Relaxed structures from a DFT study of these cases:
- solid Ru(C5H4Cl)(C5H5) (C5H4Cl has SMILES Clc1cc[cH-]c1); molecular crystal, 8 formula units per primitive cell, hypothetical packing copied from the Fe analogue, an ordered model of a disordered crystal
- gaseous Ru(C5H4Cl)(C5H5) (C5H4Cl has SMILES Clc1cc[cH-]c1); 8 formula units per primitive cell, hypothetical packing copied from the Fe analogue, an ordered model of a disordered crystal

They can include metastable forms, forms that only their symmetry keeps from distorting, and reference structures, such as a clean host or a free molecule. Many lattices were held, and may come from another functional.

The crystal (Ru(C5H4Cl)(C5H5)), relaxed in rev-vdW-DF2 with the lattice free:
{"group": "P2_1/c", "cell": {"a": 7.722, "b": 11.043, "c": 20.654, "beta": 90.02}, "sites": [["C", "4e", 0.0681, 0.1695, 0.669], ["C", "4e", 0.0824, 0.6779, 0.0311], ["C", "4e", 0.1006, 0.2048, 0.1561], ["C", "4e", 0.1175, 0.6978, 0.5157], ["C", "4e", 0.1694, 0.0985, 0.6247], ["C", "4e", 0.1859, 0.6032, 0.9893], ["C", "4e", 0.2134, 0.1895, 0.3302], ["C", "4e", 0.2222, 0.1994, 0.1035], ["C", "4e", 0.2398, 0.7265, 0.6983], ["C", "4e", 0.243, 0.6953, 0.4646], ["C", "4e", 0.2652, 0.1796, 0.5837], ["C", "4e", 0.2664, 0.2064, 0.8669], ["C", "4e", 0.2756, 0.6655, 0.2347], ["C", "4e", 0.2848, 0.6818, 0.948], ["C", "4e", 0.3098, 0.0882, 0.3545], ["C", "4e", 0.348, 0.6315, 0.7232], ["C", "4e", 0.3943, 0.242, 0.9138], ["C", "4e", 0.4064, 0.6934, 0.2816], ["C", "4e", 0.4211, 0.1302, 0.4056], ["C", "4e", 0.4517, 0.6812, 0.7745], ["Cl", "4e", 0.1757, 0.0631, 0.8608], ["Cl", "4e", 0.3183, 0.0678, 0.0748], ["H", "4e", 0.0084, 0.1457, 0.4324], ["H", "4e", 0.0183, 0.6348, 0.7936], ["H", "4e", 0.0471, 0.1271, 0.1816], ["H", "4e", 0.0586, 0.6191, 0.5385], ["H", "4e", 0.1171, 0.189, 0.2918], ["H", "4e", 0.1484, 0.7173, 0.6585], ["H", "4e", 0.1744, 0, 0.6223], ["H", "4e", 0.1867, 0.5046, 0.9887], ["H", "4e", 0.2153, 0.5771, 0.2281], ["H", "4e", 0.2965, 0.6146, 0.442], ["H", "4e", 0.2983, 0.5045, 0.8372], ["H", "4e", 0.352, 0.5384, 0.7058], ["H", "4e", 0.3547, 0.1559, 0.5451], ["H", "4e", 0.3741, 0.6541, 0.9101], ["H", "4e", 0.4509, 0.1326, 0.6976], ["H", "4e", 0.4559, 0.1831, 0.9492], ["H", "4e", 0.4599, 0.6306, 0.3171], ["H", "4e", 0.4885, 0.5753, 0.0664], ["Ru", "4e", 0.0092, 0.7117, 0.9306], ["Ru", "4e", 0.4883, 0.2253, 0.3159]]}

A free molecule (10 C, 1 Cl, 9 H and 1 Ru atoms), relaxed in rev-vdW-DF2:
21
pbc="F F F"
H 1.719 1.097 2.105
H 2.19 -1.471 1.365
H 1.346 2.563 -0.147
H 2.12 -1.589 -1.344
H 1.605 0.906 -2.278
H -1.494 -2.256 -1.22
H -1.424 -2.138 1.488
H -1.969 0.262 -2.16
H -1.855 0.453 2.228
Cl -2.4 2.507 -0.047
C 1.751 0.721 1.085
C 1.999 -0.638 0.694
C 1.561 1.498 -0.106
C 1.962 -0.7 -0.739
C 1.69 0.62 -1.233
C -1.616 -1.359 -0.618
C -1.579 -1.297 0.817
C -1.856 -0.037 -1.121
C -1.795 0.065 1.215
C -1.964 0.834 0.015
Ru 0.011 -0.038 0.001

A free molecule (10 C, 1 Cl, 9 H and 1 Ru atoms), relaxed in rev-vdW-DF2:
21
pbc="F F F"
H 1.426 2.448 0.831
H 1.877 0.156 2.214
H 1.468 1.852 -1.814
H 2.199 -1.853 0.424
H 1.949 -0.805 -2.067
H -2.25 1.883 -0.467
H -1.928 -0.126 -2.258
H -1.939 0.839 2.035
H -1.416 -2.418 -0.867
Cl -1.424 -2.224 2.24
C 1.592 1.463 0.401
C 1.833 0.252 1.132
C 1.616 1.149 -0.998
C 2.004 -0.81 0.185
C 1.868 -0.256 -1.132
C -2.023 0.847 -0.228
C -1.852 -0.217 -1.177
C -1.851 0.309 1.09
C -1.573 -1.425 -0.455
C -1.573 -1.091 0.942
Ru -0.003 0.027 -0.031
